Relaxed point defects in BaCuYTe3 (Cmcm)

Each is one defect in a periodic cell, named by the atoms that it adds and removes. Nearby atoms may have rearranged, and its site needn't be the most stable one. Unless it was free, the lattice is the bulk crystal's, which may come from another functional.

One Te vacancy (Ba8Cu8Te23Y8, charge +2), relaxed in r2SCAN:
47
Lattice="-6.6515 -7.4695 0 4.4343 0 11.4302 -11.0858 7.4695 0" pbc="T T T"
Te -11.02 -2.036 0.678
Te -2.292 -2.008 0.709
Te -8.89 5.409 0.665
Cu -15.523 -0.516 2.819
Te -8.881 0.939 2.816
Te -4.448 0.941 2.829
Te -13.277 0.953 2.838
Ba -11.081 3.688 2.825
Ba -6.666 3.709 2.756
Te -6.649 -6.46 2.851
Cu -11.075 -0.589 2.884
Cu -2.202 -0.52 2.879
Ba -8.934 -3.835 2.99
Ba -4.358 -3.846 2.956
Cu -6.662 0.309 3.995
Te -11.17 -2.137 5.019
Te -6.637 -2.088 4.983
Te -2.157 -2.08 5.023
Te -8.887 5.396 4.973
Y -13.343 -0.058 5.701
Y -8.993 -0.135 5.743
Y 0.025 -0.03 5.71
Y -4.323 -0.088 5.782
Te -6.658 1.885 6.304
Te -11.093 1.956 6.329
Te -4.445 -5.459 6.393
Te -2.197 2.006 6.4
Ba -2.15 -3.742 8.328
Ba -8.907 3.763 8.371
Ba -6.671 -3.712 8.538
Cu -6.629 0.449 8.511
Ba -4.448 3.723 8.488
Te -8.891 -1.052 8.585
Te 0.018 -0.978 8.641
Cu -11.098 0.506 8.55
Cu -2.217 0.493 8.557
Cu 2.248 0.542 8.594
Te -6.661 6.444 8.57
Te -4.395 -1.062 8.657
Te -6.789 2.117 10.598
Te -4.269 -5.257 10.693
Te -11.102 2.088 10.678
Te -2.217 1.923 10.773
Y -4.712 0.224 11.349
Y 0.3 0.261 11.35
Y -13.255 -0.003 11.415
Y -8.942 -0.01 11.415

One Ba vacancy (Ba7Cu8Te24Y8, charge -2), relaxed in r2SCAN:
47
Lattice="-6.6515 -7.4695 0 4.4343 0 11.4302 -11.0858 7.4695 0" pbc="T T T"
Y -17.71 -0.005 0.007
Y -13.289 -0.032 0.023
Y -8.896 -0.014 0.032
Y -4.457 -0.008 0.034
Te -6.666 -2.074 0.702
Te -11.11 -2.011 0.712
Te -2.204 -2.035 0.713
Te -8.861 5.48 0.696
Cu -15.521 -0.443 2.839
Te -13.262 1.068 2.85
Ba -10.93 3.724 2.842
Te -6.709 -6.415 2.855
Ba -4.434 -3.753 2.854
Ba -9.045 -3.746 2.861
Cu -6.664 -0.561 2.866
Cu -10.973 -0.451 2.871
Cu -2.351 -0.467 2.858
Te -4.527 1.033 2.858
Te -8.776 1.058 2.855
Te -6.668 -2.078 5.022
Te -11.105 -2.014 5.017
Te -2.207 -2.045 4.999
Te -8.863 5.482 4.984
Y -13.296 -0.032 5.663
Y -8.883 -0.011 5.669
Y -4.446 -0.016 5.69
Y 0.019 -0.014 5.707
Te -4.43 -5.426 6.418
Te -11.082 2.045 6.409
Te -6.636 1.999 6.445
Te -2.225 2.02 6.396
Cu -2.208 0.481 8.545
Ba -8.845 3.733 8.523
Ba -6.676 -3.726 8.589
Ba -2.216 -3.737 8.564
Te -4.427 -1.054 8.568
Te -8.869 -1.017 8.572
Te 0.011 -1.047 8.576
Cu -11.084 0.501 8.557
Cu -6.627 0.496 8.578
Cu 2.207 0.495 8.559
Ba -4.43 3.746 8.567
Te -6.655 6.46 8.559
Te -4.45 -5.447 10.715
Te -6.647 2.047 10.727
Te -2.224 1.99 10.679
Te -11.07 2.051 10.703

One Y vacancy (Ba8Cu8Te24Y7, charge -3), relaxed in r2SCAN:
47
Lattice="-6.6515 -7.4695 0 4.4343 0 11.4302 -11.0858 7.4695 0" pbc="T T T"
Y -8.865 0.001 0.001
Y -13.365 0.021 0.052
Te -2.353 -2.074 0.726
Te -11.055 -2.011 0.738
Te -6.681 -2.018 0.712
Te -8.733 5.396 0.737
Te -6.666 -6.571 2.709
Ba -11.107 3.899 2.694
Ba -8.835 -3.869 2.785
Ba -4.464 -3.86 2.809
Cu -15.475 -0.502 2.862
Cu -11.051 -0.499 2.891
Cu -6.714 -0.479 2.863
Cu -2.262 -0.536 2.865
Te -13.246 1.023 2.933
Te -4.475 1.01 2.853
Te -8.886 1.076 2.868
Ba -6.63 3.761 2.881
Te -2.246 -2.056 5.028
Te -11.041 -2.043 5.039
Te -6.671 -2.039 4.993
Te -8.865 5.434 5.04
Y -0.013 0.04 5.576
Y -8.866 0.022 5.73
Y -4.429 -0.021 5.705
Y -13.284 -0.041 5.857
Te -4.433 -5.438 6.397
Te -6.623 2.038 6.436
Te -2.252 2.046 6.399
Te -11.052 2.056 6.409
Te -0.048 -1.021 8.503
Cu -2.243 0.498 8.545
Ba -6.656 -3.76 8.556
Te -4.408 -1.076 8.566
Te -8.815 -1.009 8.585
Cu -11.029 0.533 8.571
Cu -6.579 0.485 8.572
Cu 2.188 0.5 8.576
Ba -8.824 3.862 8.626
Ba -4.469 3.868 8.648
Ba -2.197 -3.894 8.74
Te -6.625 6.568 8.721
Te -4.56 -5.395 10.697
Te -6.615 2.019 10.726
Te -2.241 2.014 10.696
Te -10.942 2.071 10.708
Y 0.072 -0.019 11.386

One Y vacancy (Ba8Cu8Te24Y7, charge -2, atomic moments summing to 0.7 μB), relaxed in r2SCAN:
47
Lattice="-6.6515 -7.4695 0 4.4343 0 11.4302 -11.0858 7.4695 0" pbc="T T T"
Y -8.863 0.001 0.004
Y -13.333 0.002 0.054
Te -2.354 -2.083 0.697
Te -11.044 -2.027 0.737
Te -6.676 -2.026 0.709
Te -8.734 5.4 0.727
Te -6.677 -6.609 2.682
Ba -11.082 3.891 2.698
Ba -8.83 -3.865 2.806
Ba -4.484 -3.873 2.816
Cu -2.28 -0.559 2.843
Cu -15.474 -0.512 2.854
Cu -11.05 -0.502 2.881
Cu -6.722 -0.493 2.861
Te -13.247 1.015 2.928
Te -4.481 0.997 2.85
Te -8.891 1.073 2.866
Ba -6.636 3.756 2.881
Te -2.246 -2.057 5.014
Te -11.048 -2.04 5.038
Te -6.668 -2.041 4.997
Te -8.861 5.438 5.046
Y -0.01 0.04 5.579
Y -8.861 0.022 5.725
Y -4.434 -0.022 5.709
Y -13.284 -0.039 5.855
Te -4.434 -5.44 6.392
Te -6.625 2.044 6.435
Te -2.247 2.037 6.398
Te -11.046 2.056 6.423
Te -0.047 -1.016 8.504
Ba -6.664 -3.756 8.552
Te -4.408 -1.07 8.57
Te -8.812 -0.996 8.583
Cu -6.575 0.497 8.573
Cu -2.243 0.5 8.556
Cu 2.183 0.508 8.584
Cu -11.01 0.561 8.596
Ba -8.82 3.873 8.618
Ba -4.456 3.865 8.628
Ba -2.203 -3.889 8.735
Te -6.614 6.61 8.752
Te -4.56 -5.401 10.709
Te -6.62 2.026 10.727
Te -2.25 2.03 10.699
Te -10.942 2.085 10.741
Y 0.035 -0.002 11.378

One interstitial Te atom (Ba8Cu8Te25Y8, charge -2), loosely relaxed in r2SCAN:
49
Lattice="-6.6515 -7.4695 0 4.4343 0 11.4302 -11.0858 7.4695 0" pbc="T T T"
Y -6.693 -7.245 0.02
Y -13.363 0.061 0.062
Y -8.88 0.196 0.051
Te -8.84 3.177 0.439
Te -11.165 -2.001 0.705
Te -6.657 -2.031 0.671
Te -2.065 -2.049 0.708
Te -8.983 6.182 1.197
Ba -4.39 -3.715 2.756
Ba -8.948 -3.598 2.81
Cu -2.171 -0.499 2.84
Te -4.407 0.984 2.836
Cu -11.199 -0.603 2.928
Cu -6.551 -0.586 2.869
Ba -6.675 3.652 2.888
Te -6.771 -6.238 2.953
Te -13.18 1.172 2.977
Ba -10.945 3.766 2.951
Te -8.867 0.74 3.051
Cu -15.511 0.006 3.402
Te -6.621 -2.162 5.031
Te -2.206 -2.058 4.99
Te -11.172 -2.129 5.098
Te -8.821 5.469 5.117
Y -4.445 -0.089 5.705
Y -0.006 -0.006 5.726
Y -13.264 0.005 5.804
Y -8.917 -0.178 5.857
Te -6.699 1.909 6.31
Te -2.234 1.989 6.304
Te -4.409 -5.467 6.457
Te -11.038 1.993 6.45
Cu -6.86 0.2 8.294
Cu -2.151 0.283 8.267
Ba -6.648 -3.718 8.469
Te 0.081 -1.135 8.518
Ba -4.462 3.436 8.515
Ba -8.836 3.756 8.47
Ba -2.218 -3.698 8.557
Te -4.458 -1.042 8.582
Cu -11.069 0.501 8.619
Cu 2.299 0.462 8.605
Te -9.046 -1.237 8.677
Te -6.586 6.416 8.673
Te -6.945 1.794 10.328
Te -1.858 1.747 10.374
Te -4.477 -5.369 10.69
Te -11.089 2.178 10.67
Y 0.102 -0.125 11.411

One interstitial Ba atom (Ba9Cu8Te24Y8, charge +2), relaxed in r2SCAN:
49
Lattice="-6.6515 -7.4695 0 4.4343 0 11.4302 -11.0858 7.4695 0" pbc="T T T"
Y -13.37 0.145 0.059
Te -9.068 5.651 0.61
Te -6.687 -2.061 0.704
Te -2.256 -2.023 0.683
Te -11.117 -1.906 0.85
Ba -6.855 3.374 1.154
Te -6.715 -6.429 2.794
Ba -8.915 -3.756 2.846
Ba -4.488 -3.759 2.83
Cu -6.712 -0.472 2.821
Cu -2.293 -0.462 2.818
Cu -15.495 -0.423 2.834
Te -4.547 1.069 2.772
Ba -11.094 3.789 2.846
Te -13.314 1.105 2.895
Te -8.842 1.097 2.912
Cu -11.115 -0.371 2.989
Ba -6.571 3.413 4.449
Te -2.243 -2.046 4.927
Te -6.73 -2.032 4.973
Te -8.935 5.576 5.003
Te -10.99 -1.875 5.148
Y -0.084 0.069 5.633
Y -4.438 -0.146 5.652
Y -13.303 0.143 5.736
Y -8.854 0.028 5.842
Te -2.383 2.053 6.222
Te -4.481 -5.402 6.345
Te -11.022 2.102 6.45
Te -6.609 1.705 7.001
Cu -2.297 0.143 7.984
Ba -6.736 -3.759 8.299
Te -0.007 -1.096 8.44
Cu 2.128 0.547 8.521
Te -6.711 6.536 8.54
Ba -2.253 -3.772 8.559
Te -4.491 -1.212 8.553
Cu -11.081 0.555 8.594
Ba -4.499 3.868 8.614
Te -8.91 -1.046 8.699
Ba -8.897 3.778 8.733
Cu -6.637 0.203 9.118
Te -2.266 1.628 10.095
Te -4.633 -5.365 10.66
Te -11.156 2.094 10.749
Te -6.589 2.082 10.906
Y -0.005 -0.113 11.326
Y -2.405 -7.316 11.351
Y -4.461 -0.105 11.426

One interstitial Y atom (Ba8Cu8Te24Y9, charge +3), loosely relaxed in r2SCAN:
49
Lattice="-6.6515 -7.4695 0 4.4343 0 11.4302 -11.0858 7.4695 0" pbc="T T T"
Y -6.764 -7.346 0.003
Y -4.3 -0.152 0.021
Y -13.323 0.01 0.04
Y -8.848 2.879 0.494
Te -11.218 -2.17 0.735
Te -6.574 -2.157 0.711
Te -2.118 -2.11 0.768
Te -8.913 5.67 1.027
Te -8.866 0.991 2.718
Cu -11.135 -0.519 2.769
Cu -6.609 -0.543 2.806
Te -4.472 1.023 2.775
Te -6.661 -6.457 2.89
Ba -8.852 -3.815 2.872
Ba -4.415 -3.787 2.941
Cu -2.26 -0.52 2.882
Te -13.242 1.056 2.89
Cu -15.476 -0.309 3.239
Ba -11.187 3.825 3.329
Ba -6.544 3.795 3.264
Te -6.702 -2.006 4.972
Te -11.017 -1.91 5.01
Te -2.285 -1.96 5.098
Te -8.825 5.484 5.208
Y -4.491 0.028 5.611
Y 0.012 0.046 5.746
Y -8.843 0.031 5.76
Y -13.281 0.09 5.799
Te -2.225 2.037 6.29
Te -4.416 -5.409 6.436
Te -6.702 2.055 6.361
Te -11.032 2.057 6.473
Ba -4.437 3.848 8.118
Cu -6.623 0.335 8.332
Cu -2.279 0.372 8.29
Te -4.447 -1.118 8.427
Ba -6.677 -3.757 8.466
Ba -2.198 -3.756 8.604
Te -8.868 -1.022 8.598
Te -0.015 -1.002 8.571
Cu -11.051 0.518 8.635
Cu 2.233 0.517 8.591
Ba -8.885 3.839 8.618
Te -6.619 6.486 8.64
Te -2.207 1.814 10.508
Te -6.638 1.865 10.483
Te -4.509 -5.406 10.733
Te -11.058 2.026 10.787
Y -4.447 -0.505 11.31

One interstitial Y atom (Ba8Cu8Te24Y9, charge +2, atomic moments summing to 0.7 μB), relaxed in r2SCAN:
49
Lattice="-6.6515 -7.4695 0 4.4343 0 11.4302 -11.0858 7.4695 0" pbc="T T T"
Y -6.749 -7.376 0.006
Y -4.341 -0.146 0.029
Y -13.3 -0.016 0.036
Y -8.848 2.864 0.449
Te -11.227 -2.179 0.733
Te -6.581 -2.16 0.706
Te -2.131 -2.106 0.774
Te -8.911 5.656 1.033
Ba -8.869 -3.794 2.849
Cu -11.132 -0.515 2.758
Cu -6.611 -0.547 2.795
Te -8.868 1.015 2.761
Te -4.465 1.022 2.795
Te -6.66 -6.444 2.89
Ba -4.417 -3.779 2.916
Cu -2.253 -0.514 2.886
Te -13.245 1.067 2.887
Cu -15.475 -0.306 3.227
Ba -11.172 3.816 3.317
Ba -6.541 3.785 3.259
Te -6.701 -2.015 4.967
Te -11.026 -1.922 5.009
Te -2.278 -1.971 5.091
Te -8.826 5.486 5.205
Y -4.486 0.012 5.639
Y -8.851 0.029 5.733
Y 0.009 0.045 5.748
Y -13.277 0.085 5.788
Te -2.219 2.046 6.298
Te -4.413 -5.408 6.45
Te -6.697 2.052 6.361
Te -11.041 2.063 6.478
Ba -4.434 3.836 8.106
Cu -6.629 0.329 8.335
Cu -2.263 0.369 8.298
Ba -6.652 -3.727 8.486
Te -4.439 -1.107 8.456
Ba -2.203 -3.742 8.629
Te -8.882 -1.032 8.58
Te -0.004 -1.02 8.569
Cu -11.063 0.504 8.629
Cu 2.238 0.502 8.595
Ba -8.9 3.829 8.605
Te -6.621 6.466 8.626
Te -2.154 1.835 10.491
Te -6.684 1.879 10.471
Te -4.494 -5.425 10.738
Te -11.061 2.01 10.783
Y -4.462 -0.396 11.378

Te in place of one Ba atom (Ba7Cu8Te25Y8, charge +2), loosely relaxed in r2SCAN:
48
Lattice="-6.6515 -7.4695 0 4.4343 0 11.4302 -11.0858 7.4695 0" pbc="T T T"
Y -13.314 0.036 0.076
Te -6.649 -2.008 0.617
Te -2.242 -1.973 0.688
Te -8.795 5.451 0.678
Te -10.941 -1.773 0.784
Ba -8.939 -3.788 2.716
Ba -11.033 3.778 2.701
Te -6.638 -6.51 2.849
Ba -4.491 -3.732 2.758
Cu -6.704 -0.552 2.8
Cu -15.469 -0.546 2.839
Te -4.542 1.043 2.819
Cu -2.26 -0.491 2.879
Te -8.873 1.003 2.891
Te -13.329 1.105 2.891
Cu -11.334 -0.546 2.981
Te -7.01 3.182 3.916
Te -8.731 5.342 4.93
Te -11.184 -2.145 4.989
Te -6.699 -2.077 4.962
Te -2.181 -2.117 4.964
Y -4.374 -0.133 5.563
Y -8.986 -0.189 5.741
Y -13.226 0.042 5.716
Y -0.145 0.07 5.715
Te -4.453 -5.515 6.336
Te -2.293 2.044 6.333
Te -11 2.026 6.38
Te -6.703 1.904 6.463
Ba -6.616 -3.723 8.438
Ba -2.221 -3.776 8.525
Te -4.395 -0.975 8.489
Te -0.04 -1.022 8.506
Cu -11.08 0.526 8.543
Cu 2.182 0.483 8.525
Cu -2.186 0.607 8.549
Te -6.649 6.473 8.545
Te -8.845 -1.005 8.613
Ba -4.4 3.825 8.607
Ba -8.91 3.809 8.653
Cu -6.615 0.205 9.006
Te -4.432 -5.421 10.671
Te -11.079 2.053 10.708
Te -6.617 2.109 10.695
Te -2.131 2.155 10.666
Y -0.004 0.047 11.347
Y -4.255 0.117 11.302
Y -13.27 0.006 11.403

Te in place of one Ba atom (Ba7Cu8Te25Y8, charge -2), loosely relaxed in r2SCAN:
48
Lattice="-6.6515 -7.4695 0 4.4343 0 11.4302 -11.0858 7.4695 0" pbc="T T T"
Y -6.632 -7.37 0.007
Y -4.425 -0.01 0.002
Y -13.266 0.043 0.054
Te -6.616 -2.11 0.638
Te -8.88 5.66 0.631
Te -11.096 -1.995 0.7
Te -2.152 -1.996 0.686
Ba -4.397 -3.688 2.836
Cu -2.292 -0.452 2.848
Te -8.865 0.619 2.843
Te -4.494 0.991 2.835
Ba -10.85 3.748 2.829
Te -6.695 -6.334 2.857
Ba -9.042 -3.722 2.872
Cu -11.435 -0.663 2.896
Cu -6.509 -0.725 2.87
Cu -15.551 -0.39 2.856
Te -13.305 1.123 2.88
Te -7.625 3.064 2.856
Te -2.147 -2.02 4.987
Te -6.622 -2.122 5.079
Te -11.081 -2 5.08
Te -8.863 5.64 5.076
Y -4.404 -0.023 5.644
Y -13.27 0.029 5.708
Y 0.027 0.063 5.699
Y -8.802 -0.015 5.813
Te -4.381 -5.37 6.43
Te -2.232 2.048 6.402
Te -10.995 2.064 6.395
Te -6.584 1.991 6.473
Te -4.397 -1.087 8.513
Te 0.05 -1.006 8.55
Cu -2.207 0.483 8.544
Ba -8.79 3.791 8.517
Ba -6.651 -3.753 8.572
Ba -2.154 -3.721 8.56
Te -8.818 -1.017 8.635
Cu -11.002 0.545 8.558
Cu -6.569 0.506 8.598
Cu 2.255 0.541 8.561
Ba -4.409 3.772 8.571
Te -6.601 6.516 8.579
Te -4.452 -5.386 10.709
Te -2.199 1.992 10.657
Te -11.015 2.117 10.686
Te -6.579 2.068 10.738
Y -4.394 -0.032 11.306

Te in place of one Ba atom (Ba7Cu8Te25Y8, charge -4), loosely relaxed in r2SCAN:
48
Lattice="-6.6515 -7.4695 0 4.4343 0 11.4302 -11.0858 7.4695 0" pbc="T T T"
Y -6.619 -7.445 0.027
Y -4.466 -0.126 0.05
Y -8.892 0 0.063
Te -2.117 -2.121 0.627
Te -11.18 -1.825 0.61
Te -6.76 -2.156 0.686
Te -8.828 5.609 0.67
Cu -15.549 -0.361 2.846
Te -13.257 1.177 2.843
Te -6.169 3.536 2.824
Ba -10.811 3.76 2.825
Te -6.769 -6.39 2.871
Ba -9.449 -3.804 2.854
Ba -4.472 -3.683 2.851
Cu -2.269 -0.752 2.859
Cu -6.784 -0.713 2.878
Cu -10.923 -0.387 2.863
Te -4.484 0.636 2.885
Te -8.722 1.077 2.851
Te -8.815 5.581 5.012
Te -6.765 -2.173 5.055
Te -2.128 -2.165 5.075
Te -11.133 -1.817 5.119
Y -4.457 -0.157 5.722
Y -8.853 0.022 5.661
Y 0.015 -0.036 5.702
Y -13.279 0.111 5.688
Te -2.263 1.941 6.414
Te -6.573 2 6.377
Te -11.045 2.126 6.426
Te -4.491 -5.387 6.452
Cu -6.624 0.537 8.539
Cu -11.049 0.55 8.545
Ba -8.789 3.756 8.457
Ba -4.404 3.751 8.522
Ba -2.246 -3.728 8.571
Te -4.478 -1.094 8.603
Te 0.01 -1.063 8.576
Te -8.861 -0.978 8.57
Cu -2.252 0.447 8.599
Cu 2.199 0.495 8.564
Te -6.628 6.52 8.559
Ba -6.737 -3.75 8.65
Te -4.502 -5.477 10.741
Te -2.204 1.963 10.716
Te -11.1 2.134 10.677
Te -6.599 2.133 10.665
Y -8.84 0.132 11.402

Te in place of one Ba atom (Ba7Cu8Te25Y8, charge +1, atomic moments summing to 0.7 μB), relaxed in r2SCAN:
48
Lattice="-6.6515 -7.4695 0 4.4343 0 11.4302 -11.0858 7.4695 0" pbc="T T T"
Y -17.681 -0.02 0.006
Y -13.283 0.015 0.076
Te -6.644 -2.06 0.608
Te -2.184 -2.043 0.677
Te -10.97 -1.873 0.726
Te -8.763 5.429 0.768
Te -6.682 -6.444 2.838
Ba -8.972 -3.784 2.776
Ba -4.459 -3.735 2.788
Cu -6.635 -0.615 2.797
Cu -2.315 -0.521 2.833
Te -8.882 0.878 2.83
Te -4.489 0.993 2.791
Ba -10.982 3.779 2.849
Cu -11.316 -0.585 2.902
Cu -15.538 -0.484 2.88
Te -13.301 1.112 2.871
Te -7.3 3.152 3.741
Te -11.19 -2.1 4.993
Te -6.675 -2.08 4.989
Te -2.168 -2.07 4.982
Te -8.855 5.586 5.089
Y -4.359 -0.088 5.537
Y -8.983 -0.196 5.745
Y -13.241 0.079 5.719
Y -0.073 0.105 5.704
Te -6.738 1.995 6.291
Te -4.43 -5.417 6.387
Te -10.996 2.052 6.382
Te -2.278 2.063 6.377
Te -4.411 -0.991 8.444
Ba -6.621 -3.753 8.544
Ba -2.193 -3.753 8.545
Te -0.027 -0.988 8.519
Cu -11.05 0.539 8.547
Cu 2.212 0.499 8.542
Te -8.844 -1.017 8.617
Cu -2.217 0.589 8.575
Ba -8.884 3.831 8.617
Ba -4.404 3.789 8.587
Te -6.619 6.487 8.559
Cu -6.614 0.272 8.854
Te -4.399 -5.448 10.702
Te -11.052 2.038 10.711
Te -6.612 2.072 10.653
Te -2.155 2.098 10.712
Y -4.288 0.04 11.271
Y 0.028 -0.003 11.384

Te in place of one Ba atom (Ba7Cu8Te25Y8, charge -1, atomic moments summing to 0.6 μB), relaxed in r2SCAN:
48
Lattice="-6.6515 -7.4695 0 4.4343 0 11.4302 -11.0858 7.4695 0" pbc="T T T"
Y -6.625 -7.403 0.016
Y -4.416 -0.017 0.002
Y -13.233 0.038 0.056
Te -6.626 -2.108 0.641
Te -11.046 -1.971 0.716
Te -2.159 -2.018 0.684
Te -8.838 5.566 0.662
Ba -4.417 -3.707 2.837
Cu -6.542 -0.687 2.849
Cu -2.302 -0.472 2.843
Te -8.828 0.734 2.826
Te -4.497 0.996 2.823
Te -6.682 -6.381 2.86
Ba -9.018 -3.75 2.861
Cu -11.415 -0.641 2.891
Cu -15.554 -0.457 2.86
Te -13.32 1.104 2.881
Te -7.64 3.242 2.903
Ba -10.971 3.776 2.872
Te -6.635 -2.102 5.048
Te -2.171 -2.016 5
Te -11.058 -1.982 5.056
Te -8.847 5.605 5.097
Y -4.414 -0.008 5.625
Y -13.241 0.041 5.722
Y 0.019 0.062 5.714
Y -8.802 -0.027 5.825
Te -4.382 -5.385 6.433
Te -6.612 2.027 6.409
Te -2.225 2.047 6.405
Te -10.992 2.068 6.402
Te -4.408 -1.069 8.482
Cu -6.593 0.519 8.549
Ba -4.407 3.77 8.548
Ba -6.632 -3.755 8.573
Ba -2.16 -3.733 8.573
Te -8.813 -1.02 8.638
Te 0.033 -1.009 8.555
Cu -11.008 0.53 8.551
Cu -2.219 0.498 8.562
Cu 2.252 0.524 8.56
Ba -8.799 3.791 8.556
Te -6.596 6.499 8.588
Te -4.428 -5.416 10.717
Te -2.196 2.02 10.687
Te -11.015 2.07 10.702
Te -6.573 2.052 10.709
Y -4.366 -0.038 11.27

Te in place of one Ba atom (Ba7Cu8Te25Y8, charge -3, atomic moments summing to 0.6 μB), loosely relaxed in r2SCAN:
48
Lattice="-6.6515 -7.4695 0 4.4343 0 11.4302 -11.0858 7.4695 0" pbc="T T T"
Y -17.708 0.019 0.018
Y -8.878 0.04 0.048
Y -13.276 0.072 0.007
Te -2.162 -2.071 0.649
Te -11.1 -1.836 0.596
Te -6.753 -2.127 0.663
Te -8.851 5.552 0.682
Ba -4.479 -3.665 2.838
Cu -15.547 -0.403 2.839
Te -13.291 1.149 2.849
Ba -10.874 3.737 2.823
Te -6.734 -6.389 2.862
Ba -9.293 -3.795 2.863
Cu -6.832 -0.716 2.875
Cu -2.191 -0.649 2.861
Cu -10.976 -0.419 2.867
Te -4.525 0.663 2.872
Te -8.788 1.043 2.868
Te -5.979 3.4 2.857
Te -2.17 -2.118 5.049
Te -8.844 5.537 4.996
Te -6.747 -2.143 5.074
Te -11.082 -1.834 5.143
Y -4.46 -0.117 5.748
Y -8.846 0.043 5.695
Y 0.01 -0.023 5.692
Y -13.285 0.06 5.673
Te -4.475 -5.403 6.438
Te -6.586 2.007 6.416
Te -2.264 1.97 6.386
Te -11.071 2.116 6.42
Ba -8.821 3.755 8.481
Ba -4.413 3.772 8.532
Ba -6.729 -3.734 8.612
Ba -2.245 -3.739 8.584
Te -4.469 -1.076 8.606
Te -0.007 -1.065 8.551
Te -8.865 -0.976 8.589
Cu -11.062 0.55 8.551
Cu -6.629 0.54 8.564
Cu -2.253 0.463 8.555
Cu 2.18 0.494 8.565
Te -6.647 6.512 8.559
Te -4.503 -5.47 10.734
Te -2.213 1.987 10.665
Te -11.089 2.105 10.698
Te -6.625 2.129 10.697
Y -0.054 -0.076 11.428

Te in place of one Y atom (Ba8Cu8Te25Y7, charge +1), relaxed in r2SCAN:
48
Lattice="-6.6515 -7.4695 0 4.4343 0 11.4302 -11.0858 7.4695 0" pbc="T T T"
Te -17.734 0.001 -0.001
Y -13.242 0.007 -0.001
Te -2.175 -2.008 0.641
Te -6.659 -2.056 0.706
Te -11.088 -2.046 0.729
Te -8.895 5.505 0.7
Te -6.662 -6.504 2.809
Te -4.449 1.006 2.847
Ba -8.874 -3.768 2.872
Ba -4.446 -3.758 2.88
Cu -15.427 -0.523 2.927
Cu -11.081 -0.499 2.879
Cu -6.662 -0.508 2.852
Cu -2.283 -0.534 2.899
Te -13.28 1.042 2.859
Te -8.865 1.026 2.851
Ba -6.65 3.708 2.919
Ba -11.067 3.75 2.891
Te -2.237 -2.063 5.024
Te -11.092 -2.017 5.05
Te -6.668 -2.039 5.011
Te -8.835 5.441 5.071
Y -13.288 0.042 5.694
Y -8.86 0.015 5.712
Y -4.443 -0.013 5.714
Y -0.014 -0.042 5.733
Te -4.464 -5.439 6.354
Te -6.633 2.04 6.416
Te -2.212 2.015 6.376
Te -11.066 2.067 6.401
Ba -6.654 -3.711 8.507
Ba -2.229 -3.743 8.535
Cu -11.005 0.546 8.53
Cu 2.149 0.508 8.489
Ba -8.858 3.763 8.545
Te -8.85 -1.005 8.575
Te -4.435 -1.026 8.575
Te -0.02 -1.042 8.566
Cu -6.637 0.508 8.573
Cu -2.219 0.501 8.55
Ba -4.424 3.768 8.553
Te -6.633 6.508 8.619
Te -4.401 -5.507 10.72
Te -6.641 2.054 10.72
Te -2.217 2.05 10.7
Te -11.122 2.01 10.786
Y -4.432 -0.001 11.428
Y -0.062 -0.005 11.422

Te in place of one Y atom (Ba8Cu8Te25Y7, charge -1), loosely relaxed in r2SCAN:
48
Lattice="-6.6515 -7.4695 0 4.4343 0 11.4302 -11.0858 7.4695 0" pbc="T T T"
Te -2.622 -2.182 0.584
Te -11.083 -1.97 0.695
Te -6.68 -1.997 0.685
Te -8.441 5.344 0.663
Te -11.134 6.561 0.987
Ba -8.904 -3.705 2.711
Cu -2.344 -0.589 2.739
Cu -15.374 -0.542 2.786
Cu -6.653 -0.497 2.846
Te -8.843 1.034 2.84
Ba -11.071 3.686 2.797
Ba -4.468 -3.798 2.898
Cu -11.055 -0.469 2.857
Te -13.273 1.036 2.914
Te -4.442 1.02 2.851
Te -6.696 -6.392 2.99
Ba -6.577 3.7 2.989
Te -2.224 -2.049 4.943
Te -11.039 -2.016 5.026
Te -6.684 -2.037 4.993
Te -8.878 5.444 4.977
Y -8.864 0.04 5.716
Y -4.426 -0.03 5.707
Y -0.014 -0.058 5.82
Y -13.289 -0.033 5.829
Te -4.465 -5.463 6.397
Te -6.607 2.037 6.395
Te -2.223 2.034 6.358
Te -11.08 2.054 6.391
Ba -6.661 -3.704 8.545
Cu -2.224 0.524 8.506
Ba -8.834 3.821 8.499
Ba -4.438 3.911 8.474
Te -4.394 -1.058 8.55
Te -0.092 -1.082 8.592
Te -8.802 -0.943 8.57
Cu -11.047 0.545 8.58
Cu -6.553 0.524 8.569
Cu 2.121 0.479 8.574
Ba -2.233 -3.924 8.726
Te -6.654 6.562 8.677
Te -2.298 2.089 10.635
Te -4.575 -5.399 10.691
Te -10.961 2.107 10.721
Te -6.557 2.138 10.682
Y -4.437 0.025 11.393
Y -0.079 0.139 11.371
Y -8.802 0.177 11.408

Te in place of one Y atom (Ba8Cu8Te25Y7, charge -3), loosely relaxed in r2SCAN:
48
Lattice="-6.6515 -7.4695 0 4.4343 0 11.4302 -11.0858 7.4695 0" pbc="T T T"
Y -4.084 -0.096 0.027
Y -13.32 0.02 0.045
Te -2.767 -2.991 0.168
Te -11.014 -1.975 0.717
Te -6.593 -1.98 0.747
Te -8.651 5.407 0.749
Te -1.219 -0.823 0.862
Ba -11.143 3.902 2.549
Ba -8.819 -3.76 2.761
Cu -11.05 -0.476 2.877
Cu -15.425 -0.431 2.851
Cu -6.718 -0.445 2.886
Te -4.444 1.044 2.872
Te -13.231 1.062 2.904
Te -8.873 1.104 2.859
Ba -6.595 3.757 2.852
Te -6.497 -6.241 3.003
Ba -4.397 -3.694 3.033
Cu -2.149 -0.246 3.149
Te -11.027 -2.043 5.005
Te -6.651 -1.98 5.031
Te -8.898 5.443 4.971
Te -2.136 -1.997 5.053
Y -8.864 0.028 5.704
Y -4.358 0.026 5.725
Y 0.057 0.09 5.734
Y -13.3 -0.072 5.793
Te -11.101 2.029 6.314
Te -4.351 -5.396 6.444
Te -6.566 2.036 6.393
Te -2.233 2.099 6.427
Ba -8.86 3.721 8.338
Cu -11.102 0.452 8.413
Ba -6.669 -3.68 8.519
Cu -6.547 0.492 8.53
Cu -2.213 0.531 8.535
Te -8.817 -0.968 8.56
Te -4.365 -1.046 8.563
Te 0.001 -0.999 8.555
Cu 2.22 0.549 8.62
Te -6.669 6.473 8.619
Ba -2.166 -3.839 8.71
Ba -4.427 3.861 8.712
Te -4.585 -5.185 10.616
Te -11.126 1.852 10.642
Te -6.564 1.992 10.693
Te -2.121 1.993 10.725
Y -4.334 0.022 11.429
